Relaxed structures from a DFT study of these cases:
- the reaction Hf(SCH3)* + Cl* + CH3SH(g) → Hf(SCH3)2* + HCl(g) at a top Hf atom (originally bonded to 4 O and 3 Cl) on chlorinated monoclinic HfO2(-111), with 9.2 Cl per nm²
- the reaction Hf(SCH3)2* + 2 Cl* → Hf vacancy + HfCl2(SCH3)2(g) at a top Hf atom (originally bonded to 4 O and 3 Cl) on chlorinated monoclinic HfO2(-111), with 9.2 Cl per nm²
- the reaction Hf* + 4 Cl* → Hf vacancy + HfCl4(g) at a top Hf atom (originally bonded to 4 O and 3 Cl) on chlorinated monoclinic HfO2(-111), with 9.2 Cl per nm²
- the reaction Hf* + 4 Cl* + 2 CH3SH(g) → Hf vacancy + HfCl2(SCH3)2(g) + 2 HCl(g) at a top Hf atom (originally bonded to 4 O and 3 Cl) on chlorinated monoclinic HfO2(-111), with 9.2 Cl per nm²
- a top Hf atom (originally bonded to 4 O and 3 Cl) carrying 1 SCH3 (the surface has 1 Cl fewer) on chlorinated monoclinic HfO2(-111), with 9.2 Cl per nm²
- a top Hf atom (originally bonded to 4 O and 3 Cl) carrying 2 SCH3 (the surface has 2 Cl fewer) on chlorinated monoclinic HfO2(-111), with 9.2 Cl per nm²

They can include metastable forms and reference structures, such as a clean host or a free molecule. Learned potentials proposed many of the starting structures, and made any amorphous part.

A slab (C2Cl22H6Hf36O60S2), relaxed in r2SCAN+rVV10 with the first 42 atoms held:
128
Lattice="11.8704 0 0 -4.9449 11.0328 0 0 0 30" pbc="T T F"
Cl 4.511 2.11 6
Cl -1.092 5.788 6.001
Cl 5.171 9.465 6
Cl -0.351 2.509 6.469
Cl 5.913 6.187 6.468
Cl 0.31 9.863 6.469
Cl 7.944 3.608 6.684
Cl 2.34 7.286 6.684
Cl -3.265 10.963 6.684
Cl 7.888 0.628 6.99
Cl 2.283 4.305 6.99
Cl -3.322 7.982 6.99
O 10.39 0.469 8.192
Hf 9.594 2.335 8.177
O 4.785 4.146 8.191
Hf 3.989 6.012 8.177
O -0.821 7.824 8.192
Hf -1.616 9.69 8.177
Hf 3.752 2.41 8.281
Hf -1.853 6.087 8.281
Hf 4.413 9.765 8.281
O 4.139 0.48 8.472
O -1.466 4.158 8.473
O 4.799 7.835 8.473
Hf 6.124 0.074 8.667
Hf 0.519 3.752 8.666
Hf 6.784 7.429 8.666
O 1.78 2.051 8.759
O 8.045 5.729 8.76
O 2.44 9.406 8.759
Hf 0.452 0.42 8.874
Hf 6.717 4.098 8.874
Hf 1.112 7.775 8.874
O 5.896 2.092 9.122
O 0.29 5.77 9.121
O 6.556 9.447 9.121
O -0.585 2.196 9.509
O 5.681 5.873 9.509
O 0.076 9.551 9.509
O 8.383 2.891 9.671
O 2.777 6.569 9.671
O -2.828 10.246 9.671
O 3.759 2.928 10.39
O -1.842 6.597 10.387
O 4.424 10.277 10.393
O 6.626 0.192 10.747
O 1.02 3.871 10.748
O 7.283 7.547 10.749
O 0.227 0.289 10.987
O 6.494 3.967 10.986
O 0.887 7.642 10.983
Hf 5.435 2.037 11.285
Hf -0.162 5.708 11.282
Hf 6.099 9.383 11.287
O 4.188 0.411 11.44
O -1.413 4.086 11.448
O 4.854 7.76 11.45
Hf -0.274 2.317 11.624
Hf 5.993 5.993 11.637
Hf 0.383 9.671 11.61
Hf 8.527 3.481 11.664
Hf 2.925 7.151 11.666
Hf -2.685 10.835 11.663
O 9.675 1.686 11.838
O 4.067 5.368 11.842
O -1.54 9.048 11.829
Hf 8.428 0.061 11.978
Hf 2.824 3.743 11.987
Hf -2.783 7.416 11.974
O 1.754 1.826 12.292
O 8.027 5.497 12.285
O 2.412 9.172 12.281
O 7.24 1.913 12.51
O 1.635 5.593 12.518
O -3.973 9.265 12.509
O 4.497 2.842 12.889
O -1.101 6.52 12.885
O 5.141 10.159 12.906
O -0.123 2.918 13.644
O 0.532 10.266 13.625
O 6.128 6.538 13.659
O -2.355 10.95 13.743
O 8.845 3.589 13.751
O 3.252 7.272 13.755
O 7.973 0.004 14.131
O -3.227 7.36 14.128
O 2.378 3.692 14.154
Hf 1.541 1.685 14.402
Hf 7.794 5.36 14.411
Hf 2.195 9.038 14.385
O 0.203 0.078 14.459
O 6.468 3.729 14.517
O 0.865 7.415 14.517
Hf 7.735 2.023 14.558
Hf 2.122 5.719 14.585
Hf -3.474 9.381 14.561
O 9.718 1.62 14.827
O -1.496 8.979 14.824
O 4.084 5.306 14.927
Hf 4.498 3.373 15.009
Hf -1.115 7.045 14.974
Hf 5.153 10.718 14.999
O 3.455 1.636 15.116
Hf -1.362 3.45 15.137
O -2.154 5.314 15.124
Hf -0.698 10.811 15.112
Hf 4.891 7.158 15.193
O 4.038 9.005 15.214
Cl 6.011 1.414 16.232
S 6.62 8.855 16.248
Cl 0.368 5.141 16.264
Cl 0.317 2.164 16.605
Cl 6.658 5.837 16.613
Cl 0.95 9.5 16.576
Cl 8.6 3.248 16.824
Cl -2.604 10.628 16.819
S 3.208 6.645 17.009
Cl 9.391 0.04 17.331
Cl -1.777 7.34 17.317
Cl 3.935 3.499 17.363
C 6.821 8.814 18.049
H 3.143 8.859 18.039
C 2.835 7.852 18.311
H 7.694 8.199 18.256
H 6.947 9.842 18.376
H 1.773 7.821 18.54
H 5.911 8.387 18.46
H 3.395 7.511 19.181

A slab (C2Cl22H6Hf36O60S2), relaxed in r2SCAN+rVV10 with the first 42 atoms held:
128
Lattice="11.8704 0 0 -4.9449 11.0328 0 0 0 30" pbc="T T F"
Cl 4.511 2.11 6
Cl -1.092 5.788 6.001
Cl 5.171 9.465 6
Cl -0.351 2.509 6.469
Cl 5.913 6.187 6.468
Cl 0.31 9.863 6.469
Cl 7.944 3.608 6.684
Cl 2.34 7.286 6.684
Cl -3.265 10.963 6.684
Cl 7.888 0.628 6.99
Cl 2.283 4.305 6.99
Cl -3.322 7.982 6.99
O 10.39 0.469 8.192
Hf 9.594 2.335 8.177
O 4.785 4.146 8.191
Hf 3.989 6.012 8.177
O -0.821 7.824 8.192
Hf -1.616 9.69 8.177
Hf 3.752 2.41 8.281
Hf -1.853 6.087 8.281
Hf 4.413 9.765 8.281
O 4.139 0.48 8.472
O -1.466 4.158 8.473
O 4.799 7.835 8.473
Hf 6.124 0.074 8.667
Hf 0.519 3.752 8.666
Hf 6.784 7.429 8.666
O 1.78 2.051 8.759
O 8.045 5.729 8.76
O 2.44 9.406 8.759
Hf 0.452 0.42 8.874
Hf 6.717 4.098 8.874
Hf 1.112 7.775 8.874
O 5.896 2.092 9.122
O 0.29 5.77 9.121
O 6.556 9.447 9.121
O -0.585 2.196 9.509
O 5.681 5.873 9.509
O 0.076 9.551 9.509
O 8.383 2.891 9.671
O 2.777 6.569 9.671
O -2.828 10.246 9.671
O 3.763 2.92 10.385
O -1.845 6.595 10.39
O 4.418 10.277 10.388
O 6.626 0.195 10.748
O 1.017 3.868 10.744
O 7.281 7.542 10.747
O 0.227 0.287 10.984
O 6.495 3.97 10.985
O 0.889 7.643 10.985
Hf 5.442 2.033 11.279
Hf -0.166 5.709 11.283
Hf 6.097 9.387 11.281
O 4.193 0.411 11.448
O -1.415 4.086 11.452
O 4.855 7.763 11.463
Hf -0.276 2.311 11.618
Hf 5.996 5.996 11.636
Hf 0.385 9.667 11.616
Hf 8.523 3.487 11.672
Hf 2.923 7.153 11.671
Hf -2.682 10.827 11.663
O 9.667 1.696 11.832
O 4.068 5.369 11.834
O -1.537 9.041 11.83
Hf 8.426 0.067 11.98
Hf 2.819 3.745 11.968
Hf -2.784 7.407 11.984
O 1.763 1.818 12.28
O 8.013 5.501 12.304
O 2.416 9.173 12.289
O 7.232 1.922 12.528
O 1.63 5.585 12.514
O -3.974 9.253 12.506
O 4.513 2.863 12.88
O -1.101 6.517 12.888
O 5.149 10.2 12.881
O -0.111 2.915 13.628
O 0.535 10.252 13.633
O 6.139 6.575 13.678
O -2.347 10.93 13.736
O 8.833 3.593 13.762
O 3.225 7.247 13.754
O 7.958 0.009 14.138
O 2.378 3.677 14.113
O -3.218 7.356 14.145
O 0.214 0.08 14.422
Hf 1.55 1.67 14.388
Hf 2.204 9.026 14.4
Hf 7.803 5.361 14.46
O 0.866 7.403 14.528
Hf 7.736 2.018 14.58
O 6.474 3.745 14.581
Hf 2.131 5.691 14.573
Hf -3.468 9.379 14.556
O 9.718 1.625 14.799
O -1.49 8.974 14.843
O 4.108 5.294 14.86
Hf 4.483 3.362 14.957
Hf -1.103 7.041 14.991
Hf 5.168 10.721 14.972
O 3.478 1.612 15.062
Hf -1.346 3.446 15.114
O -2.137 5.307 15.135
O 4.106 8.99 15.083
Hf -0.682 10.793 15.126
Hf 4.911 7.124 15.185
S 6.623 8.896 16.242
Cl 5.962 1.496 16.29
Cl 0.387 5.115 16.26
Cl 0.276 2.122 16.589
Cl 0.996 9.546 16.6
Cl 8.648 3.238 16.828
S 6.699 6.043 16.762
Cl -2.595 10.652 16.816
Cl 2.981 6.952 16.85
Cl 3.493 3.583 17.205
Cl -1.725 7.346 17.336
Cl 4.331 11.025 17.266
H 6.145 3.836 17.696
C 6.816 8.968 18.041
C 6.317 4.838 18.067
H 7.709 8.4 18.288
H 6.9 10.018 18.307
H 5.916 8.534 18.468
H 5.423 5.194 18.572
H 7.176 4.849 18.735

A slab (C2Cl22H6Hf36O60S2), relaxed in r2SCAN+rVV10 with the first 42 atoms held:
128
Lattice="11.8704 0 0 -4.9449 11.0328 0 0 0 30" pbc="T T F"
Cl 4.511 2.11 6
Cl -1.092 5.788 6.001
Cl 5.171 9.465 6
Cl -0.351 2.509 6.469
Cl 5.913 6.187 6.468
Cl 0.31 9.863 6.469
Cl 7.944 3.608 6.684
Cl 2.34 7.286 6.684
Cl -3.265 10.963 6.684
Cl 7.888 0.628 6.99
Cl 2.283 4.305 6.99
Cl -3.322 7.982 6.99
O 10.39 0.469 8.192
Hf 9.594 2.335 8.177
O 4.785 4.146 8.191
Hf 3.989 6.012 8.177
O -0.821 7.824 8.192
Hf -1.616 9.69 8.177
Hf 3.752 2.41 8.281
Hf -1.853 6.087 8.281
Hf 4.413 9.765 8.281
O 4.139 0.48 8.472
O -1.466 4.158 8.473
O 4.799 7.835 8.473
Hf 6.124 0.074 8.667
Hf 0.519 3.752 8.666
Hf 6.784 7.429 8.666
O 1.78 2.051 8.759
O 8.045 5.729 8.76
O 2.44 9.406 8.759
Hf 0.452 0.42 8.874
Hf 6.717 4.098 8.874
Hf 1.112 7.775 8.874
O 5.896 2.092 9.122
O 0.29 5.77 9.121
O 6.556 9.447 9.121
O -0.585 2.196 9.509
O 5.681 5.873 9.509
O 0.076 9.551 9.509
O 8.383 2.891 9.671
O 2.777 6.569 9.671
O -2.828 10.246 9.671
O 3.762 2.92 10.39
O -1.843 6.604 10.382
O 4.411 10.274 10.389
O 1.018 3.864 10.742
O 7.282 7.545 10.744
O 6.622 0.188 10.751
O 0.233 0.293 10.98
O 6.493 3.963 10.985
O 0.891 7.649 10.987
Hf 5.439 2.028 11.283
Hf -0.163 5.707 11.279
Hf 6.093 9.396 11.28
O -1.413 4.086 11.445
O 4.194 0.407 11.455
O 4.854 7.768 11.471
Hf -0.278 2.313 11.621
Hf 5.994 5.991 11.614
Hf 0.395 9.667 11.634
Hf 8.528 3.473 11.663
Hf 2.918 7.16 11.679
Hf -2.682 10.833 11.665
O 9.667 1.697 11.826
O 4.071 5.369 11.834
O -1.535 9.046 11.84
Hf 8.424 0.057 11.995
Hf 2.818 3.747 11.974
Hf -2.785 7.419 11.969
O 1.755 1.825 12.289
O 8.027 5.493 12.284
O 2.416 9.173 12.325
O 7.238 1.91 12.522
O 1.626 5.582 12.502
O -3.973 9.266 12.51
O 4.495 2.836 12.89
O -1.121 6.504 12.877
O 5.179 10.255 12.864
O -0.123 2.916 13.643
O 6.173 6.573 13.635
O 0.536 10.26 13.657
O -2.351 10.957 13.748
O 8.852 3.586 13.753
O 3.216 7.234 13.756
O 2.375 3.685 14.133
O -3.218 7.357 14.132
O 7.957 0.006 14.162
Hf 1.546 1.687 14.398
Hf 7.825 5.351 14.399
O 0.218 0.081 14.46
O 6.479 3.742 14.502
O 0.829 7.421 14.461
Hf 2.198 9.018 14.472
Hf 7.734 2.019 14.578
Hf 2.125 5.702 14.578
Hf -3.475 9.383 14.567
O 9.714 1.627 14.828
O 4.117 5.295 14.826
O -1.504 8.987 14.841
O 4.192 8.977 14.919
Hf 4.499 3.371 14.968
Hf -1.116 7.053 14.958
Hf 5.181 10.724 14.983
Hf -1.357 3.445 15.136
O -2.145 5.31 15.14
Hf 4.947 7.11 15.115
Hf -0.703 10.82 15.128
O 3.441 1.647 15.153
Cl 5.968 1.513 16.274
Cl 0.389 5.137 16.263
S 6.607 8.846 16.257
Cl 0.287 2.146 16.613
Cl 6.599 5.816 16.614
Cl 0.87 9.583 16.646
S 2.932 7.234 16.718
Cl 8.607 3.248 16.836
Cl -2.632 10.626 16.822
Cl 3.723 3.732 17.283
Cl -1.755 7.324 17.323
Cl 4.282 10.942 17.26
C 6.83 8.797 18.054
C 2.242 6.786 18.332
H 1.179 7.023 18.317
H 7.704 8.184 18.26
H 6.961 9.824 18.385
H 2.411 5.728 18.513
H 5.92 8.373 18.469
H 2.748 7.397 19.075

A slab (C2Cl22H6Hf36O60S2), relaxed in r2SCAN+rVV10 with the first 42 atoms held:
128
Lattice="11.8704 0 0 -4.9449 11.0328 0 0 0 30" pbc="T T F"
Cl 4.511 2.11 6
Cl -1.092 5.788 6.001
Cl 5.171 9.465 6
Cl -0.351 2.509 6.469
Cl 5.913 6.187 6.468
Cl 0.31 9.863 6.469
Cl 7.944 3.608 6.684
Cl 2.34 7.286 6.684
Cl -3.265 10.963 6.684
Cl 7.888 0.628 6.99
Cl 2.283 4.305 6.99
Cl -3.322 7.982 6.99
O 10.39 0.469 8.192
Hf 9.594 2.335 8.177
O 4.785 4.146 8.191
Hf 3.989 6.012 8.177
O -0.821 7.824 8.192
Hf -1.616 9.69 8.177
Hf 3.752 2.41 8.281
Hf -1.853 6.087 8.281
Hf 4.413 9.765 8.281
O 4.139 0.48 8.472
O -1.466 4.158 8.473
O 4.799 7.835 8.473
Hf 6.124 0.074 8.667
Hf 0.519 3.752 8.666
Hf 6.784 7.429 8.666
O 1.78 2.051 8.759
O 8.045 5.729 8.76
O 2.44 9.406 8.759
Hf 0.452 0.42 8.874
Hf 6.717 4.098 8.874
Hf 1.112 7.775 8.874
O 5.896 2.092 9.122
O 0.29 5.77 9.121
O 6.556 9.447 9.121
O -0.585 2.196 9.509
O 5.681 5.873 9.509
O 0.076 9.551 9.509
O 8.383 2.891 9.671
O 2.777 6.569 9.671
O -2.828 10.246 9.671
O 3.761 2.924 10.388
O -1.843 6.601 10.386
O 4.416 10.274 10.39
O 6.624 0.19 10.748
O 1.019 3.867 10.744
O 7.282 7.544 10.747
O 0.229 0.29 10.983
O 6.494 3.967 10.985
O 0.89 7.645 10.985
Hf 5.439 2.031 11.279
Hf -0.162 5.708 11.282
Hf 6.095 9.389 11.284
O 4.19 0.41 11.445
O -1.412 4.086 11.447
O 4.852 7.764 11.468
Hf -0.275 2.314 11.622
Hf 5.995 5.993 11.626
Hf 0.387 9.67 11.62
Hf 8.528 3.478 11.664
Hf 2.919 7.151 11.676
Hf -2.685 10.834 11.665
O 9.671 1.692 11.831
O 4.069 5.367 11.832
O -1.538 9.047 11.833
Hf 8.427 0.062 11.987
Hf 2.817 3.746 11.978
Hf -2.783 7.417 11.973
O 1.755 1.824 12.289
O 8.029 5.494 12.288
O 2.411 9.172 12.306
O 7.24 1.914 12.514
O 1.631 5.585 12.513
O -3.974 9.263 12.51
O 4.496 2.837 12.883
O -1.108 6.516 12.882
O 5.16 10.212 12.882
O -0.123 2.915 13.643
O 6.162 6.565 13.65
O 0.529 10.267 13.638
O -2.356 10.951 13.744
O 8.855 3.588 13.752
O 3.224 7.247 13.764
O 7.96 0.011 14.145
O 2.371 3.683 14.137
O -3.217 7.356 14.133
Hf 1.544 1.681 14.399
Hf 7.818 5.357 14.407
Hf 2.184 9.034 14.418
O 0.21 0.077 14.463
O 6.483 3.739 14.497
O 0.851 7.417 14.495
Hf 7.739 2.022 14.57
Hf 2.136 5.701 14.592
Hf -3.475 9.381 14.565
O 9.719 1.623 14.829
O 4.119 5.287 14.821
O -1.499 8.985 14.833
Hf 4.507 3.365 14.961
Hf -1.11 7.052 14.972
O 4.114 8.984 15.038
Hf 5.165 10.716 14.994
O 3.451 1.638 15.128
Hf -1.354 3.444 15.136
O -2.139 5.31 15.132
Hf -0.699 10.815 15.126
Hf 4.919 7.117 15.15
S 6.613 8.838 16.247
Cl 5.983 1.491 16.258
Cl 0.39 5.147 16.275
Cl 0.303 2.157 16.612
Cl 6.591 5.809 16.624
Cl 0.913 9.564 16.615
Cl 8.605 3.256 16.829
Cl -2.622 10.629 16.82
S 3.009 7.154 16.864
Cl 3.767 3.65 17.279
Cl -1.781 7.332 17.316
Cl 4.355 10.996 17.289
C 6.803 8.804 18.048
H 7.649 8.16 18.272
H 2.011 5.54 18.381
H 6.968 9.829 18.368
C 2.694 6.377 18.478
H 5.868 8.423 18.451
H 3.637 6.026 18.888
H 2.26 7.156 19.102

A slab (C2Cl22H6Hf36O60S2), relaxed in r2SCAN+rVV10 with the first 42 atoms held:
128
Lattice="11.8704 0 0 -4.9449 11.0328 0 0 0 30" pbc="T T F"
Cl 4.511 2.11 6
Cl -1.092 5.788 6.001
Cl 5.171 9.465 6
Cl -0.351 2.509 6.469
Cl 5.913 6.187 6.468
Cl 0.31 9.863 6.469
Cl 7.944 3.608 6.684
Cl 2.34 7.286 6.684
Cl -3.265 10.963 6.684
Cl 7.888 0.628 6.99
Cl 2.283 4.305 6.99
Cl -3.322 7.982 6.99
O 10.39 0.469 8.192
Hf 9.594 2.335 8.177
O 4.785 4.146 8.191
Hf 3.989 6.012 8.177
O -0.821 7.824 8.192
Hf -1.616 9.69 8.177
Hf 3.752 2.41 8.281
Hf -1.853 6.087 8.281
Hf 4.413 9.765 8.281
O 4.139 0.48 8.472
O -1.466 4.158 8.473
O 4.799 7.835 8.473
Hf 6.124 0.074 8.667
Hf 0.519 3.752 8.666
Hf 6.784 7.429 8.666
O 1.78 2.051 8.759
O 8.045 5.729 8.76
O 2.44 9.406 8.759
Hf 0.452 0.42 8.874
Hf 6.717 4.098 8.874
Hf 1.112 7.775 8.874
O 5.896 2.092 9.122
O 0.29 5.77 9.121
O 6.556 9.447 9.121
O -0.585 2.196 9.509
O 5.681 5.873 9.509
O 0.076 9.551 9.509
O 8.383 2.891 9.671
O 2.777 6.569 9.671
O -2.828 10.246 9.671
O 3.756 2.935 10.39
O -1.864 6.58 10.371
O 4.439 10.3 10.396
O 6.618 0.201 10.747
O 7.278 7.542 10.737
O 1.014 3.833 10.751
O 0.249 0.302 11.012
O 6.498 3.973 10.966
O 0.881 7.65 10.99
Hf 5.436 2.022 11.258
Hf -0.167 5.696 11.266
Hf 6.105 9.375 11.288
O 4.847 7.77 11.406
O 4.181 0.407 11.463
O -1.407 4.077 11.502
Hf 5.968 5.973 11.545
Hf -0.257 2.312 11.649
Hf 0.384 9.659 11.626
Hf 8.526 3.481 11.692
Hf 2.909 7.178 11.715
Hf -2.687 10.827 11.704
O 4.073 5.379 11.832
O -1.558 9.046 11.826
O 9.673 1.695 11.855
Hf 8.4 0.086 11.958
Hf 2.837 3.759 12.013
Hf -2.782 7.43 11.956
O 2.428 9.213 12.27
O 1.774 1.842 12.417
O 7.926 5.519 12.364
O 1.598 5.576 12.442
O 7.248 1.96 12.501
O -3.995 9.253 12.543
O 4.519 2.826 12.839
O -1.133 6.505 12.853
O 5.133 10.165 12.915
O 0.464 10.149 13.613
O -0.18 2.684 13.709
O 8.887 3.638 13.806
O 3.076 7.281 13.765
O -2.405 10.891 13.803
Cl 5.769 6.779 13.984
O 7.984 0.007 14.098
O -3.162 7.325 14.066
O 2.769 4.022 14.2
Hf 2.194 9.04 14.412
Hf 1.391 1.527 14.515
O 6.47 3.904 14.521
Hf 7.831 5.399 14.478
Hf 1.848 5.805 14.547
Hf 7.607 2.044 14.62
O 0.766 7.597 14.563
Hf -3.467 9.265 14.682
O -4.802 10.936 14.67
Hf 4.574 3.189 14.921
O 0.044 5.073 14.935
Hf 5.048 10.707 14.9
Hf -1.116 6.946 14.975
O 5.725 1.453 15.053
O 9.648 1.587 15.083
O -1.531 8.945 15.084
Hf -0.677 10.915 15.1
Hf -1.375 3.566 15.17
O 3.254 1.7 15.259
O -2.362 5.358 15.522
O 3.953 9.105 15.608
S 7.062 7.761 16.499
Cl 1.051 9.946 16.595
Cl 0.401 2.564 16.677
Cl 8.266 3.151 16.85
S 2.955 6.498 16.757
Cl -2.769 10.695 16.819
Cl 4.789 3.768 17.218
Cl -0.605 6.987 17.36
Hf 4.492 8.393 17.503
Cl 5.614 10.665 17.462
H -2.787 8.059 17.791
H 1.567 4.913 17.899
C 8.036 7.929 18.036
C 2.287 5.659 18.225
H 7.892 7.01 18.596
H 7.671 8.781 18.605
H 3.118 5.196 18.747
H 1.794 6.409 18.837
Cl 2.997 9.299 19.04
Cl 5.296 6.896 19.152

A slab (C2Cl22H6Hf36O60S2), relaxed in r2SCAN+rVV10 with the first 42 atoms held:
128
Lattice="11.8704 0 0 -4.9449 11.0328 0 0 0 30" pbc="T T F"
Cl 4.511 2.11 6
Cl -1.092 5.788 6.001
Cl 5.171 9.465 6
Cl -0.351 2.509 6.469
Cl 5.913 6.187 6.468
Cl 0.31 9.863 6.469
Cl 7.944 3.608 6.684
Cl 2.34 7.286 6.684
Cl -3.265 10.963 6.684
Cl 7.888 0.628 6.99
Cl 2.283 4.305 6.99
Cl -3.322 7.982 6.99
O 10.39 0.469 8.192
Hf 9.594 2.335 8.177
O 4.785 4.146 8.191
Hf 3.989 6.012 8.177
O -0.821 7.824 8.192
Hf -1.616 9.69 8.177
Hf 3.752 2.41 8.281
Hf -1.853 6.087 8.281
Hf 4.413 9.765 8.281
O 4.139 0.48 8.472
O -1.466 4.158 8.473
O 4.799 7.835 8.473
Hf 6.124 0.074 8.667
Hf 0.519 3.752 8.666
Hf 6.784 7.429 8.666
O 1.78 2.051 8.759
O 8.045 5.729 8.76
O 2.44 9.406 8.759
Hf 0.452 0.42 8.874
Hf 6.717 4.098 8.874
Hf 1.112 7.775 8.874
O 5.896 2.092 9.122
O 0.29 5.77 9.121
O 6.556 9.447 9.121
O -0.585 2.196 9.509
O 5.681 5.873 9.509
O 0.076 9.551 9.509
O 8.383 2.891 9.671
O 2.777 6.569 9.671
O -2.828 10.246 9.671
O 3.755 2.934 10.39
O -1.864 6.58 10.371
O 4.439 10.299 10.396
O 6.619 0.202 10.747
O 7.278 7.542 10.736
O 1.014 3.833 10.751
O 0.249 0.301 11.011
O 6.498 3.973 10.966
O 0.881 7.65 10.99
Hf 5.436 2.022 11.258
Hf -0.168 5.696 11.267
Hf 6.105 9.376 11.288
O 4.847 7.77 11.407
O 4.181 0.407 11.463
O -1.408 4.077 11.501
Hf 5.968 5.974 11.545
Hf -0.257 2.312 11.649
Hf 0.384 9.659 11.627
Hf 8.526 3.481 11.692
Hf 2.909 7.178 11.716
Hf -2.687 10.826 11.704
O 4.073 5.378 11.831
O -1.558 9.046 11.826
O 9.673 1.695 11.855
Hf 8.4 0.086 11.958
Hf 2.837 3.76 12.012
Hf -2.782 7.43 11.957
O 2.429 9.212 12.271
O 1.774 1.842 12.416
O 7.926 5.519 12.363
O 1.598 5.576 12.442
O 7.248 1.961 12.501
O -3.994 9.252 12.543
O 4.52 2.828 12.839
O -1.133 6.505 12.854
O 5.134 10.165 12.915
O 0.465 10.147 13.612
O -0.181 2.685 13.708
O 8.886 3.638 13.805
O 3.076 7.28 13.766
O -2.405 10.891 13.802
Cl 5.77 6.777 13.986
O 7.985 0.007 14.098
O -3.162 7.325 14.066
O 2.766 4.019 14.2
Hf 2.194 9.039 14.412
Hf 1.391 1.528 14.513
O 6.469 3.906 14.53
Hf 7.832 5.398 14.477
Hf 1.847 5.803 14.547
Hf 7.607 2.043 14.62
O 0.766 7.595 14.564
Hf -3.466 9.267 14.684
O -4.801 10.937 14.67
Hf 4.573 3.188 14.922
O 0.043 5.073 14.936
Hf 5.05 10.708 14.901
O 5.724 1.452 15.049
Hf -1.115 6.946 14.977
O 9.649 1.587 15.08
O -1.53 8.945 15.083
Hf -0.677 10.915 15.098
Hf -1.376 3.566 15.171
O 3.254 1.698 15.255
O -2.362 5.357 15.523
O 3.955 9.104 15.607
S 7.064 7.769 16.503
Cl 1.054 9.948 16.594
Cl 0.402 2.564 16.676
S 2.967 6.488 16.753
Cl -2.765 10.701 16.818
Cl 8.267 3.144 16.852
Cl 4.764 3.718 17.234
Cl -0.606 6.989 17.362
Hf 4.494 8.394 17.502
Cl 5.611 10.67 17.462
H -2.787 8.075 17.795
H 1.55 4.932 17.901
C 8.037 7.94 18.04
C 2.289 5.66 18.224
H 7.897 7.02 18.599
H 7.669 8.791 18.61
H 3.113 5.177 18.738
H 1.817 6.42 18.84
Cl 2.997 9.296 19.038
Cl 5.299 6.893 19.148

A slab (C2Cl22H6Hf36O60S2), relaxed in r2SCAN+rVV10 with the first 42 atoms held:
128
Lattice="11.8704 0 0 -4.9449 11.0328 0 0 0 30" pbc="T T F"
Cl 4.511 2.11 6
Cl -1.092 5.788 6.001
Cl 5.171 9.465 6
Cl -0.351 2.509 6.469
Cl 5.913 6.187 6.468
Cl 0.31 9.863 6.469
Cl 7.944 3.608 6.684
Cl 2.34 7.286 6.684
Cl -3.265 10.963 6.684
Cl 7.888 0.628 6.99
Cl 2.283 4.305 6.99
Cl -3.322 7.982 6.99
O 10.39 0.469 8.192
Hf 9.594 2.335 8.177
O 4.785 4.146 8.191
Hf 3.989 6.012 8.177
O -0.821 7.824 8.192
Hf -1.616 9.69 8.177
Hf 3.752 2.41 8.281
Hf -1.853 6.087 8.281
Hf 4.413 9.765 8.281
O 4.139 0.48 8.472
O -1.466 4.158 8.473
O 4.799 7.835 8.473
Hf 6.124 0.074 8.667
Hf 0.519 3.752 8.666
Hf 6.784 7.429 8.666
O 1.78 2.051 8.759
O 8.045 5.729 8.76
O 2.44 9.406 8.759
Hf 0.452 0.42 8.874
Hf 6.717 4.098 8.874
Hf 1.112 7.775 8.874
O 5.896 2.092 9.122
O 0.29 5.77 9.121
O 6.556 9.447 9.121
O -0.585 2.196 9.509
O 5.681 5.873 9.509
O 0.076 9.551 9.509
O 8.383 2.891 9.671
O 2.777 6.569 9.671
O -2.828 10.246 9.671
O 3.758 2.927 10.386
O -1.869 6.604 10.38
O 4.445 10.272 10.411
O 6.632 0.196 10.743
O 1.012 3.847 10.74
O 7.271 7.545 10.755
O 0.249 0.301 11.007
O 6.493 3.962 10.967
O 0.874 7.646 10.995
Hf 5.447 2.018 11.257
Hf -0.186 5.702 11.273
Hf 6.107 9.376 11.302
O 4.193 0.411 11.452
O -1.416 4.074 11.464
Hf 5.957 5.969 11.548
O 4.86 7.754 11.474
Hf -0.258 2.316 11.64
Hf 0.39 9.663 11.627
Hf 8.533 3.447 11.67
Hf 2.899 7.171 11.727
Hf -2.677 10.842 11.687
O 9.685 1.673 11.833
O 4.051 5.374 11.796
O -1.554 9.054 11.825
Hf 8.415 0.062 11.984
Hf 2.826 3.764 11.992
Hf -2.778 7.441 11.981
O 7.945 5.506 12.316
O 2.431 9.201 12.264
O 1.779 1.86 12.365
O 7.262 1.927 12.497
O 1.579 5.573 12.454
O -3.972 9.283 12.542
O 4.523 2.842 12.837
O -1.176 6.483 12.88
O 5.164 10.133 12.952
O 0.481 10.152 13.61
O -0.147 2.781 13.675
O 8.93 3.593 13.764
O 3.047 7.274 13.781
O -2.367 10.976 13.783
Cl 5.662 6.462 14.081
O -3.264 7.33 14.131
O 3.07 11.005 14.104
O 2.699 3.943 14.203
Hf 7.866 5.312 14.369
Hf 2.162 9.034 14.412
Hf 1.457 1.649 14.465
O 6.544 3.795 14.523
Hf 7.649 1.988 14.624
Hf 1.818 5.783 14.563
O 0.739 7.571 14.62
Hf -3.453 9.363 14.632
O 0.2 0.06 14.66
Hf 4.605 3.167 14.907
O -1.516 8.959 14.945
O 9.714 1.549 15.007
O 0.024 5.099 15.043
Hf -1.162 6.954 15.032
Hf 5.108 10.651 14.975
O 5.741 1.425 15.06
Hf -0.674 10.916 15.117
Hf -1.368 3.544 15.172
O 3.284 1.705 15.345
O 9.468 5.316 15.506
O 3.778 9.154 15.707
Cl 6.645 8.558 16.122
Cl 1.021 9.925 16.64
Cl 0.424 2.552 16.672
S 2.857 6.455 16.803
Cl 8.341 3.059 16.85
Cl -2.637 10.575 16.866
Cl 4.847 3.904 17.16
Cl -0.985 7.15 17.425
Hf 3.963 8.6 17.696
S 4.913 10.936 17.707
H 2.003 4.515 17.925
C 2.199 5.539 18.232
H 1.29 6.033 18.566
H 7.036 10.131 18.563
H -0.111 0.849 18.817
Cl 5.549 7.416 18.934
C 6.334 10.908 18.852
H 2.965 5.545 19.004
Cl 2.416 8.858 19.407
H 5.949 10.715 19.851
